Relaxed structures: P63/mmc V2GaC(0001) on Fm-3m Cu(111)

7 cells of V2GaC(0001) on 9 of Cu(111), with [41-50] along [10-1]; the film is strained by −1.7% and −1.7% in the plane and +1.3% along its normal. The learned potential PET-MAD placed the film on the substrate, for up to three pairs of terminations. DFT then relaxed up to 6 Å on each side of the interface, with the rest of the substrate held and the rest of the film rigid, and the same atoms of each slab alone.

The interface (14 C, 54 Cu, 14 Ga and 28 V atoms), relaxed in r2SCAN+rVV10:
110
Lattice="7.5718 0 0 -3.7859 6.5574 0 0 0 38.4" pbc="T T F"
Cu 1.262 0.724 7.59
Cu 3.786 0.724 7.59
Cu 6.31 0.724 7.59
Cu 0.001 2.909 7.59
Cu 2.524 2.909 7.59
Cu 5.048 2.909 7.59
Cu -1.261 5.095 7.59
Cu 1.262 5.095 7.59
Cu 3.786 5.095 7.59
Cu 0 1.452 9.617
Cu 2.524 1.452 9.617
Cu 5.048 1.452 9.617
Cu -1.262 3.638 9.617
Cu 1.262 3.638 9.617
Cu 3.786 3.638 9.617
Cu -2.524 5.824 9.617
Cu 0 5.824 9.617
Cu 2.524 5.824 9.617
Cu 0.005 0.002 11.65
Cu 2.529 0.002 11.65
Cu 5.053 0.002 11.65
Cu -1.257 2.188 11.65
Cu 1.267 2.188 11.65
Cu 3.791 2.188 11.65
Cu -2.519 4.374 11.65
Cu 0.005 4.374 11.65
Cu 2.529 4.374 11.65
Cu 1.284 0.726 13.701
Cu 3.789 0.724 13.694
Cu 6.321 0.731 13.693
Cu 0.012 2.912 13.703
Cu 2.534 2.921 13.708
Cu 5.053 2.925 13.691
Cu -1.265 5.094 13.704
Cu 1.263 5.101 13.708
Cu 3.79 5.119 13.703
Cu 0.05 1.427 15.733
Cu 5.044 1.469 15.692
Cu 3.795 3.709 15.739
Cu 2.549 1.48 15.772
Cu -1.244 3.623 15.76
Cu 1.27 3.644 15.771
Cu -2.519 5.835 15.789
Cu -0.043 5.812 15.753
Cu 2.492 5.845 15.768
Cu 6.372 2.024 17.721
Cu 4.866 0.064 17.76
Cu 3.889 2.356 17.75
Cu 2.456 0.107 17.874
Cu 1.273 2.193 17.866
Cu 0.037 4.349 17.867
Cu -2.361 4.386 17.858
Cu 2.502 4.389 17.867
Cu 3.727 6.438 17.86
V 0.78 0.783 20.02
V 3.416 1.66 20.009
V -1.41 2.716 20.008
V 3.986 4.526 20.018
V -0.862 5.447 20.023
V 1.904 6.36 20.014
V 1.303 3.586 20.054
C 4.03 0.135 21.095
C 6.711 1.105 21.083
C 1.844 2.024 21.142
C 4.531 2.945 21.086
C -0.315 3.897 21.143
C -2.485 5.767 21.109
C 2.387 4.825 21.152
V 2.396 0.45 22.25
V 5.094 1.395 22.223
V -1.953 4.202 22.247
V 3.474 6.094 22.249
V 0.215 2.323 22.251
V 2.941 3.26 22.253
V 0.762 5.153 22.255
Ga 0.767 0.774 24.361
Ga 3.475 1.702 24.358
Ga -1.41 2.642 24.357
Ga 1.303 3.581 24.359
Ga 4.005 4.523 24.36
Ga -0.863 5.451 24.361
Ga 1.845 6.403 24.358
V 2.386 0.458 26.459
V 5.09 1.395 26.459
V 0.223 2.332 26.459
V 2.927 3.268 26.459
V -1.941 4.205 26.459
V 0.764 5.142 26.459
V 3.468 6.079 26.459
C 4.009 0.146 27.585
C 6.713 1.082 27.585
C 1.845 2.019 27.585
C 4.55 2.956 27.585
C -0.318 3.893 27.585
C 2.386 4.83 27.585
C -2.481 5.766 27.585
V 0.765 0.772 28.704
V 3.47 1.708 28.704
V -1.398 2.645 28.704
V 1.306 3.582 28.704
V 4.01 4.519 28.704
V -0.857 5.455 28.704
V 1.847 6.392 28.704
Ga 2.388 0.464 30.814
Ga 5.092 1.401 30.814
Ga 0.225 2.337 30.814
Ga 2.929 3.274 30.814
Ga -1.939 4.211 30.814
Ga 0.766 5.147 30.814
Ga 3.47 6.084 30.814

The strained slab of P63/mmc V2GaC(0001) alone (14 C, 14 Ga and 28 V atoms), relaxed in r2SCAN+rVV10:
56
Lattice="7.5718 0 0 -3.7859 6.5574 0 0 0 24" pbc="T T F"
V 0.764 0.771 6.63
V 3.468 1.708 6.63
V -1.399 2.644 6.63
V 1.305 3.581 6.63
V 4.009 4.518 6.63
V -0.859 5.455 6.63
V 1.845 6.391 6.63
C 4.007 0.147 7.68
C 6.711 1.083 7.68
C 1.844 2.02 7.68
C 4.548 2.957 7.68
C -0.32 3.894 7.68
C 2.385 4.83 7.68
C -2.483 5.767 7.68
V 2.383 0.459 8.825
V 5.087 1.396 8.825
V 0.22 2.332 8.825
V 2.924 3.269 8.825
V -1.944 4.206 8.825
V 0.761 5.143 8.825
V 3.465 6.08 8.825
Ga 0.761 0.77 10.942
Ga 3.465 1.706 10.942
Ga -1.402 2.643 10.942
Ga 1.302 3.58 10.942
Ga 4.006 4.517 10.942
Ga -0.862 5.454 10.942
Ga 1.843 6.39 10.942
V 2.385 0.455 13.039
V 5.089 1.392 13.039
V 0.222 2.329 13.039
V 2.926 3.266 13.039
V -1.942 4.202 13.039
V 0.762 5.139 13.039
V 3.467 6.076 13.039
C 4.007 0.143 14.165
C 6.712 1.08 14.165
C 1.844 2.016 14.165
C 4.548 2.953 14.165
C -0.319 3.89 14.165
C 2.385 4.827 14.165
C -2.483 5.763 14.165
V 0.764 0.769 15.285
V 3.468 1.705 15.285
V -1.399 2.642 15.285
V 1.305 3.579 15.285
V 4.009 4.516 15.285
V -0.858 5.453 15.285
V 1.846 6.389 15.285
Ga 2.387 0.461 17.395
Ga 5.091 1.398 17.395
Ga 0.223 2.334 17.395
Ga 2.928 3.271 17.395
Ga -1.94 4.208 17.395
Ga 0.764 5.145 17.395
Ga 3.468 6.081 17.395
